Relaxed structures from a DFT study of I on O's site at the I2 stacking fault on (0001) in ZnO (P63mc)

They can include metastable forms and reference structures, such as a clean host or a free molecule. Learned potentials proposed many of the starting structures, and made any amorphous part.

A guest at one site (IO119Zn120, charge +1), relaxed in r2SCAN:
240
Lattice="9.7068 -5.6042 0 0 11.2085 0 -1.6178 -0.934 26.0828" pbc="T T T"
Zn 4.854 -2.803 0.029
Zn 8.09 -2.802 0.023
Zn 0.002 0.001 0.03
Zn 3.234 0.004 0.014
Zn 6.475 0.004 0.013
Zn 1.621 2.798 0.014
Zn 4.855 2.803 0.011
Zn 8.088 2.798 0.012
Zn 0 5.605 0.029
Zn 3.242 5.605 0.013
Zn 6.468 5.604 0.012
Zn 1.619 8.407 0.023
O 4.854 -2.802 1.992
O 8.091 -2.802 1.987
O 0.001 0.001 1.993
O 3.236 0.002 1.982
O 6.473 0.001 1.981
O 1.62 2.801 1.982
O 4.855 2.802 1.978
O 8.089 2.801 1.979
O 0.001 5.604 1.992
O 3.238 5.605 1.981
O 6.471 5.604 1.979
O 1.619 8.407 1.987
Zn 6.473 -3.738 2.611
Zn 1.621 -0.933 2.616
Zn 4.855 -0.931 2.61
Zn 8.088 -0.934 2.615
Zn 0.002 1.87 2.616
Zn 3.238 1.869 2.611
Zn 6.472 1.869 2.61
Zn 1.621 4.67 2.61
Zn 4.854 4.67 2.61
Zn 8.087 4.669 2.61
Zn -0.001 7.475 2.611
Zn 3.236 7.471 2.615
O 6.473 -3.736 4.579
O 1.619 -0.933 4.585
O 4.856 -0.933 4.581
O 8.091 -0.934 4.585
O 0.001 1.868 4.585
O 3.237 1.869 4.581
O 6.473 1.868 4.581
O 1.621 4.671 4.581
O 4.854 4.671 4.581
O 8.088 4.669 4.581
O 0.001 7.474 4.579
O 3.237 7.474 4.584
Zn 4.857 -2.802 5.202
Zn 8.088 -2.803 5.204
Zn -0.002 -0.001 5.204
Zn 3.238 0 5.202
Zn 6.474 0 5.205
Zn 1.619 2.804 5.201
Zn 4.856 2.803 5.201
Zn 8.091 2.801 5.203
Zn 0.002 5.607 5.202
Zn 3.237 5.606 5.205
Zn 6.472 5.606 5.203
Zn 1.617 8.406 5.204
O 4.86 -2.803 7.175
O 8.086 -2.806 7.177
O -0.005 -0.003 7.179
O 3.237 -0.002 7.177
O 6.478 -0.002 7.18
O 1.617 2.804 7.177
O 4.857 2.804 7.176
O 8.094 2.799 7.176
O 0.003 5.61 7.175
O 3.237 5.611 7.18
O 6.471 5.61 7.176
O 1.613 8.405 7.177
Zn 6.472 -3.736 7.81
Zn 1.616 -0.936 7.787
Zn 4.857 -0.937 7.787
Zn 8.1 -0.939 7.789
Zn -0.002 1.867 7.787
Zn 3.237 1.869 7.782
Zn 6.476 1.868 7.788
Zn 1.618 4.674 7.787
Zn 4.856 4.674 7.788
Zn 8.081 4.665 7.79
Zn 0.001 7.473 7.81
Zn 3.237 7.483 7.789
O 6.472 -3.736 9.791
O 1.612 -0.933 9.765
O 4.862 -0.933 9.766
O 8.117 -0.949 9.766
O -0.002 1.862 9.765
O 3.237 1.869 9.761
O 6.476 1.862 9.766
O 1.623 4.677 9.766
O 4.851 4.677 9.766
O 8.064 4.655 9.766
O 0.001 7.473 9.791
O 3.237 7.504 9.766
Zn -0.024 -0.014 10.347
Zn 6.498 -0.014 10.347
Zn 3.237 5.634 10.347
Zn 4.857 -2.793 10.405
Zn 8.097 -2.808 10.405
Zn 3.237 -0.005 10.356
Zn 1.615 2.805 10.356
Zn 4.859 2.805 10.357
Zn 8.084 2.796 10.405
Zn 0.01 5.602 10.405
Zn 6.464 5.602 10.405
Zn 1.617 8.416 10.405
O -0.053 -0.031 12.33
O 6.527 -0.031 12.33
O 3.237 5.668 12.33
O 4.856 -2.779 12.394
O 8.109 -2.814 12.394
O 3.237 0.004 12.351
O 1.622 2.801 12.351
O 4.852 2.801 12.351
O 8.071 2.79 12.394
O 0.022 5.595 12.394
O 6.452 5.595 12.394
O 1.617 8.43 12.394
Zn 1.559 0.9 12.858
Zn 4.915 0.9 12.858
Zn 3.237 3.806 12.858
Zn 8.073 -4.683 13.004
Zn 3.237 -1.851 13.018
Zn 6.493 -1.875 13.004
Zn 8.107 0.921 13.004
Zn 0.015 3.728 13.018
Zn 6.458 3.728 13.019
Zn 1.622 6.56 13.004
Zn 4.851 6.56 13.004
Zn -0.019 9.333 13.004
O 1.562 0.902 14.858
O 4.911 0.902 14.859
O 3.237 3.802 14.858
O 8.084 -4.688 14.992
O 6.491 -1.864 14.992
O 3.237 -1.834 15.015
O 8.096 0.916 14.992
Zn 3.237 1.869 14.965
O 0.03 3.72 15.015
O 6.443 3.72 15.016
O 1.632 6.554 14.992
O 4.842 6.554 14.992
O -0.018 9.345 14.992
Zn 6.473 -3.736 15.588
Zn 1.596 -0.925 15.612
Zn 4.877 -0.926 15.612
Zn 8.113 -0.947 15.623
Zn -0.003 1.845 15.612
Zn 6.476 1.845 15.612
Zn 1.637 4.686 15.612
Zn 4.836 4.686 15.612
Zn 8.067 4.657 15.623
Zn 0.001 7.473 15.588
Zn 3.237 7.5 15.623
O 6.472 -3.736 17.568
O 1.549 -1.017 17.607
O 4.924 -1.017 17.607
O 8.122 -0.952 17.611
O -0.106 1.85 17.607
I 3.237 1.869 17.557
O 6.579 1.85 17.608
O 8.058 4.652 17.611
O 1.581 4.772 17.607
O 4.892 4.772 17.607
O 0.001 7.473 17.568
O 3.237 7.51 17.611
Zn 3.236 -1.831 18.247
Zn 0.033 3.718 18.248
Zn 6.44 3.718 18.248
Zn 7.994 -4.709 18.256
Zn 6.554 -1.931 18.255
Zn 8.186 0.895 18.256
Zn 1.605 6.641 18.255
Zn 4.868 6.641 18.255
Zn -0.081 9.277 18.256
Zn 1.152 0.665 18.468
Zn 5.321 0.665 18.468
Zn 3.236 4.276 18.469
O 8.083 -4.673 20.229
O 3.237 -1.861 20.226
O 6.479 -1.872 20.229
O 8.097 0.931 20.229
O 0.007 3.733 20.227
O 6.467 3.733 20.227
O 1.618 6.546 20.229
O 4.855 6.546 20.229
O -0.005 9.336 20.229
O 1.565 0.903 20.338
O 4.909 0.903 20.338
O 3.237 3.799 20.338
Zn 6.472 -3.736 20.892
Zn 1.619 -0.988 20.937
Zn 4.854 -0.988 20.937
Zn 8.093 -0.935 20.879
Zn -0.046 1.896 20.937
Zn 3.237 1.868 20.853
Zn 6.52 1.896 20.937
Zn 1.571 4.698 20.937
Zn 4.902 4.698 20.937
Zn 8.088 4.669 20.879
Zn 0.001 7.473 20.892
Zn 3.237 7.476 20.879
O 8.09 -0.934 22.844
O 3.236 1.868 22.824
O 8.09 4.67 22.844
O 3.237 7.473 22.844
O 6.472 -3.736 22.852
O 1.618 -0.948 22.885
O 4.855 -0.948 22.885
O -0.011 1.875 22.886
O 6.485 1.875 22.886
O 1.606 4.678 22.886
O 4.867 4.678 22.886
O 0.001 7.473 22.852
Zn 8.081 -4.678 23.508
Zn 3.236 -1.88 23.522
Zn 6.484 -1.872 23.508
Zn 1.623 0.937 23.485
Zn 4.85 0.937 23.485
Zn 8.099 0.926 23.508
Zn -0.009 3.742 23.522
Zn 3.236 3.732 23.484
Zn 6.483 3.742 23.522
Zn 1.622 6.551 23.508
Zn 4.852 6.551 23.508
Zn -0.011 9.337 23.508
O 8.087 -4.673 25.469
O 3.237 -1.87 25.479
O 6.476 -1.869 25.468
O 1.62 0.935 25.453
O 4.853 0.935 25.452
O 8.093 0.931 25.468
O -0.001 3.738 25.479
O 3.236 3.735 25.452
O 6.475 3.738 25.478
O 1.62 6.543 25.468
O 4.853 6.543 25.468
O -0.003 9.34 25.469

A guest at one site (IO119Zn120, charge +1), relaxed in r2SCAN:
240
Lattice="9.7068 -5.6042 0 0 11.2085 0 -1.6178 -0.934 26.0828" pbc="T T T"
I 0.001 0.001 1.823
O 4.883 -2.819 1.947
O 8.05 -2.702 1.947
O 3.342 -0.016 1.948
O 6.471 0 1.913
O 8.022 2.718 1.947
O 4.824 2.785 1.947
O 1.657 2.902 1.947
O 0 5.638 1.947
O 3.236 5.604 1.913
O 6.366 5.588 1.947
O 1.685 8.322 1.947
Zn 6.5 -3.753 2.587
Zn 4.945 -0.972 2.596
Zn 8.077 -0.835 2.596
Zn 6.392 1.808 2.596
Zn 3.207 1.851 2.587
Zn 4.762 4.632 2.596
Zn 1.631 4.769 2.596
Zn 3.315 7.412 2.596
Zn 0 7.505 2.587
Zn 2.062 -1.191 2.796
Zn 0 2.383 2.796
Zn 7.645 4.413 2.795
O 6.476 -3.739 4.566
O 4.861 -0.938 4.57
O 8.089 -0.926 4.57
O 3.231 1.865 4.566
O 6.465 1.864 4.57
O 1.618 4.678 4.57
O 4.847 4.667 4.57
O 0 7.478 4.566
O 3.242 7.468 4.57
O 1.669 -0.963 4.669
O 0 1.927 4.67
O 8.039 4.641 4.669
Zn 4.856 -2.803 5.219
Zn 0 0 5.186
Zn 6.471 0 5.231
Zn 4.851 2.801 5.219
Zn 0 5.607 5.219
Zn 3.236 5.604 5.231
Zn 8.044 -2.776 5.272
Zn 3.281 0.026 5.272
Zn 1.663 2.829 5.272
Zn 8.089 2.751 5.271
Zn 6.426 5.63 5.271
Zn 1.618 8.355 5.271
O 4.854 -2.802 7.185
O 8.078 -2.795 7.222
O 0 0 7.161
O 3.247 0.007 7.222
O 6.471 0 7.192
O 1.629 2.809 7.222
O 4.853 2.802 7.184
O 8.089 2.79 7.222
O 0 5.605 7.185
O 3.236 5.604 7.192
O 6.46 5.611 7.222
O 1.618 8.394 7.222
Zn 1.613 -0.931 7.822
Zn 4.862 -0.942 7.846
Zn 8.092 -0.923 7.846
Zn 0 1.863 7.822
Zn 6.461 1.865 7.846
Zn 1.615 4.682 7.846
Zn 4.845 4.663 7.846
Zn 8.094 4.673 7.823
Zn 3.246 7.469 7.845
Zn 6.462 -3.731 7.858
Zn 3.246 1.874 7.858
Zn 0 7.462 7.858
O 6.469 -3.735 9.817
O 1.616 -0.932 9.79
O 4.857 -0.937 9.808
O 8.091 -0.931 9.807
O 0.001 1.866 9.791
O 3.239 1.87 9.816
O 6.468 1.867 9.807
O 1.617 4.675 9.808
O 4.851 4.668 9.807
O 8.091 4.671 9.792
O -0.001 7.47 9.817
O 3.239 7.473 9.807
Zn 8.094 -2.803 10.435
Zn 0 0 10.433
Zn 3.234 -0.003 10.435
Zn 6.472 0 10.445
Zn 1.614 2.802 10.435
Zn 8.087 2.807 10.438
Zn 3.236 5.606 10.444
Zn 6.474 5.6 10.438
Zn 1.619 8.412 10.435
Zn 4.853 -2.802 10.451
Zn 4.855 2.803 10.451
Zn 0 5.604 10.451
O 4.852 -2.803 12.419
O 8.091 -2.805 12.408
O 0 0 12.406
O 3.235 0.001 12.408
O 6.473 -0.001 12.415
O 1.618 2.802 12.408
O 4.856 2.804 12.42
O 8.088 2.804 12.411
O -0.002 5.604 12.42
O 3.235 5.607 12.415
O 6.472 5.602 12.411
O 1.616 8.41 12.408
Zn 8.09 -4.672 13.042
Zn 3.233 -1.866 13.04
Zn 6.474 -1.871 13.039
Zn 1.617 0.934 13.039
Zn 4.854 0.933 13.039
Zn 8.088 0.938 13.045
Zn 0.001 3.733 13.04
Zn 3.234 3.737 13.039
Zn 6.474 3.738 13.049
Zn 1.616 6.543 13.039
Zn 4.857 6.536 13.045
Zn -0.001 9.342 13.042
O 8.09 -4.674 15.019
O 3.233 -1.865 15.015
O 6.472 -1.872 15.015
O 1.615 0.932 15.017
O 4.857 0.934 15.015
O 8.089 0.939 15.022
O 0.001 3.732 15.015
O 3.237 3.739 15.015
O 6.475 3.738 15.025
O 1.614 6.541 15.015
O 4.857 6.536 15.022
O -0.003 9.343 15.019
Zn 6.475 -3.738 15.644
Zn 1.615 -0.935 15.643
Zn 4.854 -0.935 15.631
Zn 8.09 -0.934 15.628
Zn -0.003 1.866 15.643
Zn 3.236 1.868 15.626
Zn 6.469 1.871 15.645
Zn 1.617 4.672 15.631
Zn 4.855 4.667 15.645
Zn 0.001 7.477 15.644
Zn 3.236 7.473 15.628
Zn 8.09 4.671 15.655
O 6.478 -3.737 17.621
O 1.614 -0.939 17.621
O 4.854 -0.934 17.604
O 8.089 -0.935 17.6
O -0.006 1.867 17.621
O 3.236 1.869 17.599
O 6.468 1.874 17.622
O 1.618 4.671 17.604
O 4.857 4.665 17.622
O 8.089 4.67 17.634
O 0.003 7.479 17.621
O 3.235 7.473 17.6
Zn 3.241 -1.872 18.222
Zn 6.472 -1.861 18.222
Zn 1.622 0.937 18.213
Zn 4.847 0.931 18.222
Zn 8.089 0.929 18.213
Zn -0.001 3.743 18.222
Zn 3.23 3.732 18.222
Zn 1.624 6.536 18.222
Zn 4.849 6.541 18.213
Zn 8.089 -4.671 18.252
Zn 6.473 3.737 18.252
Zn -0.001 9.342 18.252
O 8.089 -4.674 20.245
O 3.246 -1.876 20.199
O 6.473 -1.855 20.199
O 1.628 0.94 20.188
O 4.841 0.929 20.199
O 8.089 0.923 20.189
O -0.001 3.749 20.199
O 3.225 3.728 20.199
O 6.475 3.738 20.245
O 1.63 6.533 20.199
O 4.843 6.544 20.188
O -0.003 9.343 20.244
Zn 6.448 -3.721 20.792
Zn 1.643 -0.921 20.792
Zn 4.854 -0.934 20.829
Zn 8.089 -0.935 20.833
Zn 6.47 1.84 20.791
Zn 0.024 1.884 20.792
Zn 3.237 1.869 20.834
Zn 1.618 4.67 20.829
Zn 4.829 4.683 20.791
Zn 0.002 7.445 20.791
Zn 3.235 7.473 20.833
Zn 8.089 4.67 20.86
O 6.427 -3.709 22.771
O 1.663 -0.909 22.771
O 4.853 -0.934 22.808
O 8.089 -0.938 22.814
O 6.47 1.816 22.771
O 0.044 1.895 22.771
O 3.239 1.87 22.814
O 1.618 4.67 22.808
O 4.808 4.695 22.771
O 0.001 7.421 22.771
O 3.232 7.474 22.814
O 8.089 4.67 22.903
Zn 8.089 -4.556 23.286
Zn 6.373 3.679 23.286
Zn 0.099 9.284 23.286
Zn 3.249 -1.871 23.435
Zn 6.468 -1.855 23.435
Zn 1.624 0.937 23.444
Zn 4.844 0.925 23.434
Zn 8.089 0.927 23.443
Zn 0.004 3.749 23.435
Zn 3.223 3.733 23.435
Zn 1.627 6.529 23.435
Zn 4.847 6.542 23.443
O 8.089 -4.587 25.277
O 6.4 3.695 25.277
Zn 8.089 4.67 25.263
O 0.072 9.299 25.277
O 3.243 -1.881 25.414
O 6.479 -1.856 25.414
O 1.594 0.92 25.431
O 4.839 0.935 25.414
O 8.089 0.961 25.43
O -0.008 3.749 25.414
O 3.229 3.723 25.414
O 1.633 6.539 25.414
O 4.877 6.525 25.43
Zn 6.488 -3.725 26.036
Zn 1.619 -0.955 26.036
Zn 4.854 -0.934 26.017
Zn 8.089 -0.915 26.043
Zn -0.017 1.879 26.036
Zn 3.219 1.858 26.043
Zn 6.453 1.877 26.036
Zn 4.852 4.65 26.036
Zn 1.618 4.67 26.017
Zn 0.018 7.481 26.036
Zn 3.253 7.463 26.043

A guest at one site (IO119Zn120, charge +1), relaxed in r2SCAN:
240
Lattice="9.7068 -5.6042 0 0 11.2085 0 -1.6178 -0.934 26.0828" pbc="T T T"
Zn 3.236 -0.515 0.188
Zn 1.172 3.059 0.188
Zn 5.299 3.06 0.188
O 4.854 -2.81 1.962
O 8.082 -2.799 1.962
O 0.005 0.003 1.958
O 6.466 0.003 1.958
O 8.096 2.806 1.962
O -0.007 5.608 1.962
O 3.236 5.598 1.958
O 6.478 5.608 1.962
O 1.617 8.398 1.962
O 3.236 -0.059 2.061
O 1.567 2.831 2.061
O 4.904 2.831 2.062
Zn 6.471 -3.736 2.623
Zn 8.086 -0.933 2.611
Zn 3.236 1.868 2.578
Zn 8.092 4.672 2.611
Zn 0 7.472 2.623
Zn 3.235 7.469 2.611
Zn 1.573 -0.96 2.664
Zn 4.898 -0.96 2.664
Zn -0.045 1.842 2.664
Zn 6.516 1.842 2.664
Zn 1.618 4.722 2.664
Zn 4.854 4.722 2.664
O 6.471 -3.736 4.584
O 1.607 -0.941 4.614
O 4.865 -0.941 4.614
O 8.089 -0.934 4.577
O -0.012 1.862 4.614
O 3.236 1.868 4.552
O 6.483 1.862 4.614
O 1.618 4.683 4.614
O 4.854 4.683 4.614
O 8.09 4.67 4.577
O 0 7.472 4.584
O 3.236 7.472 4.577
Zn 4.851 -2.813 5.237
Zn 8.081 -2.795 5.238
Zn 3.235 0.006 5.214
Zn 1.623 2.799 5.214
Zn 4.848 2.799 5.214
Zn 8.098 2.81 5.237
Zn -0.011 5.607 5.237
Zn 6.483 5.608 5.237
Zn 1.62 8.396 5.238
Zn -0.009 -0.005 5.251
Zn 6.48 -0.005 5.25
Zn 3.236 5.615 5.25
O 4.852 -2.806 7.199
O 8.087 -2.8 7.2
O -0.001 -0.001 7.209
O 3.235 0.002 7.183
O 6.473 -0.001 7.209
O 1.619 2.8 7.183
O 4.851 2.8 7.183
O 8.092 2.805 7.199
O -0.003 5.604 7.199
O 3.235 5.606 7.209
O 6.476 5.605 7.199
O 1.619 8.403 7.2
Zn 6.471 -3.736 7.835
Zn 1.623 -0.933 7.828
Zn 4.847 -0.933 7.826
Zn 8.09 -0.935 7.84
Zn 0.003 1.872 7.828
Zn 3.235 1.867 7.825
Zn 6.469 1.873 7.825
Zn 1.616 4.664 7.826
Zn 4.856 4.666 7.824
Zn 8.089 4.67 7.842
Zn 0 7.472 7.835
Zn 3.235 7.473 7.84
O 6.47 -3.734 9.8
O 1.619 -0.933 9.797
O 4.849 -0.932 9.795
O 8.088 -0.935 9.804
O 0.002 1.868 9.797
O 3.235 1.867 9.793
O 6.472 1.871 9.793
O 1.618 4.665 9.795
O 4.857 4.669 9.793
O 8.091 4.671 9.806
O 0.001 7.47 9.8
O 3.235 7.471 9.804
Zn 4.852 -2.799 10.426
Zn 8.091 -2.804 10.427
Zn 0.004 0.002 10.431
Zn 3.234 0.002 10.431
Zn 6.467 0.003 10.421
Zn 1.619 2.8 10.431
Zn 4.853 2.801 10.422
Zn 8.09 2.801 10.426
Zn 0.002 5.601 10.426
Zn 3.237 5.599 10.421
Zn 6.471 5.605 10.426
Zn 1.617 8.409 10.427
O 4.849 -2.799 12.402
O 8.09 -2.803 12.402
O 0.003 0.001 12.409
O 3.233 0.002 12.408
O 6.467 0.004 12.398
O 1.619 2.799 12.408
O 4.853 2.801 12.397
O 8.093 2.802 12.402
O 0 5.598 12.402
O 3.237 5.598 12.398
O 6.474 5.607 12.402
O 1.617 8.408 12.402
Zn 8.091 -4.669 13.031
Zn 3.232 -1.867 13.031
Zn 6.471 -1.867 13.013
Zn 1.618 0.934 13.042
Zn 4.852 0.937 13.03
Zn 8.089 0.932 13.017
Zn -0.001 3.732 13.031
Zn 3.238 3.733 13.03
Zn 6.472 3.736 13.013
Zn 1.619 6.537 13.013
Zn 4.852 6.539 13.017
Zn 0.003 9.341 13.031
O 8.092 -4.665 15.013
O 3.229 -1.868 15.013
O 6.472 -1.868 14.991
O 1.618 0.934 15.027
O 4.85 0.94 15.012
O 8.089 0.933 14.996
O -0.003 3.73 15.013
O 3.239 3.73 15.012
O 6.471 3.736 14.991
O 1.618 6.538 14.991
O 4.853 6.538 14.996
O 0.006 9.34 15.014
Zn 6.465 -3.732 15.614
Zn 1.617 -0.933 15.645
Zn 4.857 -0.936 15.605
Zn 8.083 -0.932 15.615
Zn 0.001 1.867 15.645
Zn 3.235 1.867 15.645
Zn 6.477 1.872 15.615
Zn 1.618 4.674 15.605
Zn 4.86 4.673 15.615
Zn 8.085 4.667 15.606
Zn 0.001 7.465 15.614
Zn 3.234 7.465 15.615
O 6.46 -3.729 17.591
O 1.618 -0.931 17.637
O 4.863 -0.94 17.581
O 8.077 -0.929 17.592
O 0.003 1.866 17.637
O 3.232 1.866 17.637
O 6.482 1.876 17.591
O 1.618 4.681 17.581
O 4.865 4.675 17.591
O 8.079 4.664 17.581
O 0.001 7.459 17.591
O 3.234 7.459 17.592
Zn 8.064 -4.683 18.184
Zn 3.259 -1.884 18.184
Zn 6.472 -1.869 18.226
Zn 4.878 0.921 18.184
Zn 8.089 0.934 18.221
Zn 6.47 3.735 18.226
Zn -0.002 3.763 18.184
Zn 3.237 3.764 18.184
Zn 1.618 6.539 18.226
Zn 4.853 6.538 18.221
Zn -0.023 9.324 18.184
Zn 1.618 0.934 18.252
O 8.044 -4.695 20.164
O 3.28 -1.895 20.164
O 6.474 -1.87 20.206
O 4.898 0.909 20.164
O 8.089 0.934 20.2
O 6.468 3.734 20.206
O -0.001 3.787 20.164
O 3.237 3.788 20.164
O 1.618 6.542 20.206
O 4.853 6.538 20.2
O -0.044 9.313 20.163
O 1.618 0.934 20.295
Zn 1.618 -1.048 20.678
Zn -0.098 1.924 20.678
Zn 3.333 1.924 20.679
Zn 6.458 -3.733 20.827
Zn 4.859 -0.938 20.836
Zn 8.08 -0.925 20.827
Zn 6.484 1.871 20.827
Zn 1.618 4.677 20.836
Zn 4.863 4.68 20.827
Zn 8.083 4.667 20.836
Zn -0.004 7.459 20.827
Zn 3.239 7.459 20.827
O 1.618 -1.017 22.67
Zn 1.618 0.934 22.658
O -0.072 1.909 22.67
O 3.307 1.909 22.67
O 6.464 -3.723 22.806
O 4.83 -0.921 22.823
O 8.074 -0.935 22.806
O 6.478 1.881 22.807
O 1.618 4.643 22.823
O 4.868 4.669 22.806
O 8.112 4.683 22.823
O 0.008 7.46 22.806
O 3.227 7.46 22.806
Zn 8.087 -4.65 23.428
Zn 3.219 -1.88 23.428
Zn 6.454 -1.859 23.435
Zn 8.089 0.934 23.409
Zn 4.855 0.954 23.429
Zn -0.018 3.727 23.429
Zn 3.254 3.727 23.429
Zn 6.488 3.746 23.435
Zn 1.618 6.519 23.435
Zn 4.853 6.538 23.409
Zn 0.017 9.329 23.428
I 1.618 0.934 25.299
O 7.982 -4.654 25.422
O 3.275 -1.968 25.422
O 6.441 -1.851 25.422
O 8.089 0.934 25.388
O 4.959 0.95 25.423
O -0.067 3.82 25.422
O 3.303 3.82 25.422
O 6.501 3.753 25.422
O 1.618 6.504 25.422
O 4.853 6.538 25.388
O -0.039 9.24 25.422
Zn 6.379 -3.698 26.071
Zn -1.589 -0.917 26.062
Zn 4.825 -0.917 26.062
Zn 8.01 -0.874 26.071
Zn 6.563 1.906 26.071
Zn 1.618 4.637 26.062
Zn 4.933 4.73 26.071
Zn -0.013 7.373 26.071
Zn 3.248 7.373 26.071
